Relaxed crystal structures

LiAg4Au4 (I4/mmm), relaxed in r2SCAN:
{"group": "I4/mmm", "cell": {"a": 8.636, "c": 4.098}, "sites": [["Au", "8h", 0.3367, 0.3367, 0], ["Ag", "8i", 0.3316, 0, 0], ["Li", "2a", 0, 0, 0]]}

Ag4Au4Cd (I4/mmm), relaxed in r2SCAN:
{"group": "I4/mmm", "cell": {"a": 8.777, "c": 4.122}, "sites": [["Au", "8h", 0.3324, 0.3324, 0], ["Ag", "8i", 0.3353, 0, 0], ["Cd", "2a", 0, 0, 0]]}
